Relaxed point defects in ZrO2 (Pca21)

Each is one defect in a periodic cell, named by the atoms that it adds and removes. Nearby atoms may have rearranged, and its site needn't be the most stable one. Unless it was free, the lattice is the bulk crystal's, which may come from another functional.

One O vacancy (O63Zr32), loosely relaxed in r2SCAN:
95
Lattice="10.5737 0 0 5.2868 -10.1458 0 5.2868 0 -10.1966" pbc="T T T"
Zr 13.385 -6.26 -10.189
Zr 10.725 -3.873 -10.189
Zr 13.377 -1.185 -10.19
O 14.638 -9.96 -8.926
O 19.931 -9.946 -8.917
O 17.283 -5.26 -8.929
O 9.358 -4.879 -8.918
O 14.644 -4.882 -8.92
O 6.708 -0.196 -8.923
O 11.998 -0.172 -8.921
O 12.001 -5.288 -8.831
O 11.279 -7.959 -8.376
O 16.569 -7.951 -8.371
O 13.939 -7.275 -8.385
O 5.991 -2.884 -8.378
O 11.283 -2.859 -8.389
O 8.635 -2.192 -8.378
O 13.912 -2.16 -8.355
O 8.637 -7.241 -8.346
Zr 13.046 -8.963 -7.667
Zr 18.348 -8.952 -7.654
Zr 15.693 -6.261 -7.654
Zr 7.763 -3.888 -7.659
Zr 5.123 -1.181 -7.658
Zr 10.405 -1.174 -7.659
Zr 10.433 -6.233 -7.64
Zr 13.038 -3.884 -7.626
O 9.151 -9.954 -6.368
O 14.429 -9.94 -6.373
O 6.491 -5.251 -6.369
O 9.155 -4.877 -6.371
O 14.381 -4.92 -6.371
O 6.502 -0.179 -6.368
O 11.798 -0.196 -6.373
O 12.489 -7.919 -5.864
O 7.237 -7.959 -5.816
O 15.172 -7.272 -5.817
O 9.897 -7.228 -5.796
O 7.218 -2.882 -5.825
O 12.506 -2.913 -5.804
O 4.57 -2.206 -5.835
O 9.864 -2.167 -5.834
Zr 10.73 -8.953 -5.1
Zr 16.031 -8.972 -5.102
Zr 8.096 -6.255 -5.101
Zr 13.4 -6.282 -5.085
Zr 5.447 -3.886 -5.09
Zr 10.72 -3.903 -5.15
Zr 8.097 -1.181 -5.11
Zr 13.379 -1.189 -5.107
O 11.986 -5.263 -3.902
O 9.357 -9.966 -3.825
O 14.646 -9.962 -3.821
O 6.716 -5.265 -3.805
O 9.346 -4.888 -3.816
O 14.654 -4.894 -3.815
O 6.716 -0.183 -3.824
O 12.005 -0.193 -3.822
O 5.993 -7.96 -3.267
O 11.291 -7.958 -3.272
O 8.64 -7.274 -3.283
O 6 -2.882 -3.276
O 11.285 -2.89 -3.259
O 3.36 -2.2 -3.284
O 8.637 -2.192 -3.276
O 13.927 -7.262 -3.243
Zr 7.767 -8.966 -2.552
Zr 10.405 -6.258 -2.572
Zr 13.042 -3.897 -2.583
Zr 5.126 -1.18 -2.557
Zr 10.415 -1.199 -2.552
Zr 13.057 -8.971 -2.539
Zr 5.135 -6.256 -2.533
Zr 7.776 -3.889 -2.547
O 9.145 -9.963 -1.276
O 14.435 -9.962 -1.266
O 11.794 -5.271 -1.304
O 3.857 -4.881 -1.274
O 9.148 -4.891 -1.269
O 1.216 -0.191 -1.274
O 6.501 -0.188 -1.272
O 6.504 -5.261 -1.231
O 7.224 -7.954 -0.725
O 12.513 -7.959 -0.711
O 4.582 -7.259 -0.708
O 9.86 -7.262 -0.735
O 1.938 -2.891 -0.732
O 7.225 -2.886 -0.715
O 4.579 -2.19 -0.731
O 9.863 -2.194 -0.719
Zr 5.452 -8.964 -0.003
Zr 10.733 -8.957 -0.003
Zr 13.385 -6.253 -0.004
Zr 10.738 -3.897 -0.017
Zr 2.798 -1.191 -0.011

One O vacancy (O63Zr32, charge -2), loosely relaxed in r2SCAN:
95
Lattice="10.5737 0 0 5.2868 -10.1458 0 5.2868 0 -10.1966" pbc="T T T"
Zr 10.741 -8.945 -10.164
Zr 18.699 -6.248 -10.183
Zr 13.353 -1.226 -10.141
O 14.658 -4.922 -8.95
O 14.641 -9.957 -8.931
O 19.938 -9.953 -8.908
O 11.993 -5.295 -8.894
O 17.302 -5.253 -8.927
O 9.363 -4.825 -8.926
O 6.707 -0.208 -8.919
O 12.013 -0.114 -8.917
O 11.322 -2.725 -8.578
O 11.308 -7.955 -8.367
O 16.579 -7.931 -8.368
O 13.946 -7.282 -8.38
O 8.653 -7.231 -8.354
O 5.998 -2.901 -8.363
O 8.629 -2.179 -8.385
O 13.914 -2.169 -8.337
Zr 13.03 -8.955 -7.659
Zr 18.373 -8.923 -7.661
Zr 15.693 -6.239 -7.663
Zr 7.792 -3.89 -7.658
Zr 5.104 -1.207 -7.653
Zr 10.413 -1.172 -7.67
Zr 10.496 -6.134 -7.568
Zr 12.904 -3.931 -7.542
O 9.162 -9.944 -6.367
O 14.443 -9.938 -6.374
O 6.508 -5.267 -6.378
O 14.449 -4.89 -6.374
O 6.509 -0.207 -6.369
O 11.804 -0.21 -6.371
O 9.112 -4.929 -6.347
O 9.843 -2.181 -5.878
O 7.243 -7.985 -5.81
O 12.532 -7.997 -5.796
O 15.186 -7.274 -5.827
O 7.22 -2.892 -5.822
O 12.508 -2.916 -5.76
O 4.576 -2.185 -5.808
O 9.914 -7.229 -5.738
Zr 10.74 -3.943 -5.192
Zr 10.749 -8.961 -5.096
Zr 16.023 -8.981 -5.108
Zr 8.081 -6.274 -5.093
Zr 13.41 -6.265 -5.129
Zr 5.444 -3.897 -5.122
Zr 8.11 -1.187 -5.119
Zr 13.375 -1.18 -5.104
O 11.965 -5.265 -3.884
O 9.35 -9.962 -3.825
O 14.643 -9.961 -3.817
O 6.681 -5.279 -3.83
O 9.313 -4.908 -3.823
O 14.626 -4.874 -3.823
O 6.717 -0.2 -3.812
O 11.995 -0.192 -3.816
O 5.983 -7.959 -3.275
O 8.622 -7.275 -3.253
O 5.987 -2.89 -3.295
O 3.349 -2.182 -3.271
O 8.641 -2.195 -3.29
O 11.271 -7.979 -3.237
O 13.897 -7.256 -3.206
O 11.293 -2.872 -3.231
Zr 5.103 -6.256 -2.555
Zr 10.406 -6.247 -2.582
Zr 7.772 -3.901 -2.591
Zr 13.024 -3.891 -2.585
Zr 5.126 -1.185 -2.563
Zr 7.755 -8.967 -2.544
Zr 13.059 -8.976 -2.523
Zr 10.402 -1.207 -2.537
O 9.14 -9.958 -1.278
O 6.513 -5.275 -1.273
O 11.794 -5.274 -1.291
O 3.86 -4.883 -1.284
O 9.149 -4.88 -1.287
O 1.208 -0.186 -1.262
O 6.481 -0.189 -1.256
O 14.412 -9.979 -1.245
O 7.233 -2.882 -0.799
O 4.558 -2.195 -0.768
O 7.233 -7.962 -0.718
O 12.524 -7.958 -0.691
O 4.593 -7.261 -0.72
O 9.87 -7.254 -0.737
O 1.936 -2.894 -0.718
O 9.866 -2.195 -0.699
Zr 10.739 -8.942 0
Zr 8.098 -6.242 0.001
Zr 5.457 -3.868 -0.03
Zr 10.729 -3.907 -0.002
Zr 2.799 -1.189 -0.017

One O vacancy (O63Zr32, charge -1, atomic moments summing to 0.7 μB), relaxed in r2SCAN:
95
Lattice="10.5737 0 0 5.2868 -10.1458 0 5.2868 0 -10.1966" pbc="T T T"
Zr 10.738 -8.954 -10.182
Zr 18.685 -6.253 -10.19
Zr 13.382 -6.249 -10.19
Zr 13.367 -1.203 -10.169
O 14.638 -9.956 -8.93
O 19.934 -9.95 -8.912
O 11.996 -5.289 -8.859
O 17.293 -5.255 -8.928
O 9.362 -4.851 -8.919
O 14.648 -4.902 -8.932
O 6.707 -0.201 -8.922
O 12.006 -0.142 -8.922
O 11.299 -2.789 -8.489
O 11.295 -7.957 -8.371
O 16.574 -7.94 -8.37
O 13.942 -7.278 -8.38
O 5.995 -2.893 -8.37
O 8.63 -2.185 -8.383
O 8.644 -7.237 -8.349
O 13.915 -2.163 -8.349
Zr 13.037 -8.96 -7.661
Zr 18.36 -8.939 -7.658
Zr 15.694 -6.248 -7.658
Zr 7.776 -3.888 -7.657
Zr 5.113 -1.196 -7.654
Zr 10.409 -1.169 -7.666
Zr 10.461 -6.19 -7.608
Zr 12.98 -3.901 -7.589
O 9.156 -9.949 -6.367
O 14.436 -9.941 -6.373
O 6.502 -5.26 -6.372
O 9.138 -4.908 -6.359
O 14.42 -4.902 -6.37
O 6.507 -0.197 -6.369
O 11.801 -0.201 -6.372
O 9.853 -2.178 -5.861
O 7.24 -7.973 -5.813
O 12.512 -7.964 -5.827
O 15.179 -7.274 -5.826
O 9.905 -7.232 -5.765
O 7.22 -2.888 -5.823
O 12.507 -2.919 -5.786
O 4.573 -2.195 -5.82
Zr 10.732 -3.922 -5.165
Zr 10.743 -8.961 -5.098
Zr 16.026 -8.975 -5.104
Zr 8.088 -6.266 -5.096
Zr 13.406 -6.275 -5.108
Zr 5.446 -3.893 -5.107
Zr 8.105 -1.186 -5.113
Zr 13.377 -1.185 -5.107
O 11.977 -5.262 -3.892
O 9.353 -9.964 -3.826
O 14.646 -9.962 -3.819
O 6.698 -5.272 -3.818
O 9.329 -4.898 -3.82
O 14.639 -4.882 -3.817
O 6.717 -0.192 -3.818
O 12.001 -0.192 -3.819
O 5.987 -7.959 -3.271
O 11.28 -7.968 -3.255
O 8.631 -7.273 -3.266
O 5.994 -2.887 -3.286
O 3.354 -2.19 -3.279
O 8.639 -2.193 -3.282
O 13.911 -7.26 -3.224
O 11.292 -2.879 -3.246
Zr 10.405 -6.252 -2.575
Zr 7.773 -3.894 -2.569
Zr 13.034 -3.893 -2.581
Zr 5.126 -1.183 -2.562
Zr 7.76 -8.966 -2.548
Zr 13.058 -8.973 -2.533
Zr 5.117 -6.256 -2.545
Zr 10.409 -1.203 -2.546
O 9.143 -9.96 -1.278
O 14.424 -9.969 -1.255
O 6.508 -5.268 -1.253
O 11.793 -5.271 -1.296
O 3.857 -4.884 -1.276
O 9.147 -4.885 -1.277
O 1.213 -0.189 -1.268
O 6.492 -0.188 -1.265
O 7.228 -2.883 -0.757
O 4.566 -2.194 -0.752
O 7.229 -7.958 -0.72
O 12.518 -7.959 -0.701
O 4.587 -7.26 -0.715
O 9.864 -7.256 -0.733
O 1.935 -2.892 -0.724
O 9.866 -2.194 -0.71
Zr 10.736 -8.949 -0.003
Zr 5.448 -3.87 -0.013
Zr 10.731 -3.902 -0.007
Zr 2.799 -1.189 -0.015

One O vacancy (O63Zr32, charge +1, atomic moments summing to 0.5 μB), loosely relaxed in r2SCAN:
95
Lattice="10.5737 0 0 5.2868 -10.1458 0 5.2868 0 -10.1966" pbc="T T T"
Zr 13.381 -6.255 -10.172
Zr 10.718 -3.86 -10.171
O 14.637 -9.961 -8.936
O 19.933 -9.95 -8.924
O 17.279 -5.263 -8.937
O 9.345 -4.887 -8.925
O 14.65 -4.869 -8.915
O 6.716 -0.193 -8.927
O 11.997 -0.177 -8.928
O 12.004 -5.284 -8.758
O 11.283 -7.961 -8.393
O 16.577 -7.951 -8.377
O 8.644 -7.254 -8.37
O 13.955 -7.284 -8.402
O 6.002 -2.871 -8.407
O 11.297 -2.858 -8.384
O 8.65 -2.203 -8.394
O 13.933 -2.164 -8.392
Zr 13.054 -8.958 -7.674
Zr 18.341 -8.969 -7.656
Zr 10.366 -6.284 -7.673
Zr 15.69 -6.261 -7.653
Zr 7.754 -3.882 -7.664
Zr 13.088 -3.827 -7.65
Zr 5.143 -1.171 -7.668
Zr 10.402 -1.168 -7.672
O 9.154 -9.966 -6.373
O 14.428 -9.934 -6.38
O 6.477 -5.244 -6.363
O 14.319 -4.965 -6.364
O 9.163 -4.87 -6.37
O 6.501 -0.162 -6.37
O 11.807 -0.209 -6.38
O 12.471 -7.872 -5.895
O 4.546 -2.24 -5.881
O 7.245 -7.962 -5.828
O 15.19 -7.291 -5.819
O 9.889 -7.226 -5.828
O 12.484 -2.955 -5.822
O 7.212 -2.867 -5.842
O 9.861 -2.146 -5.838
Zr 10.724 -8.952 -5.108
Zr 16.046 -8.988 -5.102
Zr 8.085 -6.254 -5.1
Zr 5.449 -3.881 -5.08
Zr 10.668 -3.837 -5.089
Zr 8.087 -1.17 -5.115
Zr 13.382 -1.205 -5.119
Zr 13.463 -6.347 -5.018
O 11.997 -5.255 -3.966
O 9.359 -9.98 -3.838
O 14.644 -9.961 -3.824
O 6.735 -5.263 -3.784
O 9.348 -4.893 -3.808
O 14.685 -4.913 -3.804
O 6.711 -0.18 -3.828
O 12.009 -0.204 -3.828
O 6.006 -7.963 -3.277
O 11.313 -7.942 -3.305
O 8.658 -7.291 -3.311
O 6.01 -2.874 -3.292
O 11.28 -2.891 -3.271
O 3.369 -2.22 -3.317
O 8.653 -2.208 -3.306
O 13.962 -7.279 -3.231
Zr 7.772 -8.969 -2.559
Zr 10.399 -6.268 -2.573
Zr 13.061 -3.906 -2.596
Zr 5.124 -1.184 -2.56
Zr 10.415 -1.185 -2.553
Zr 13.049 -8.984 -2.54
Zr 5.17 -6.26 -2.507
Zr 7.779 -3.877 -2.532
O 9.145 -9.969 -1.283
O 14.44 -9.959 -1.276
O 11.797 -5.27 -1.333
O 3.855 -4.882 -1.281
O 9.146 -4.894 -1.264
O 1.218 -0.188 -1.278
O 6.502 -0.183 -1.28
O 6.503 -5.25 -1.196
O 1.936 -2.893 -0.761
O 12.504 -7.955 -0.732
O 7.219 -7.94 -0.744
O 4.582 -7.254 -0.699
O 9.852 -7.263 -0.749
O 7.218 -2.875 -0.718
O 4.577 -2.196 -0.744
O 9.854 -2.196 -0.743
Zr 5.455 -8.962 -0.012
Zr 10.729 -8.951 -0.006
Zr 13.372 -6.245 -0.028
Zr 10.742 -3.892 -0.032
Zr 2.796 -1.201 -0.021
Zr 8.09 -1.172 -0.013
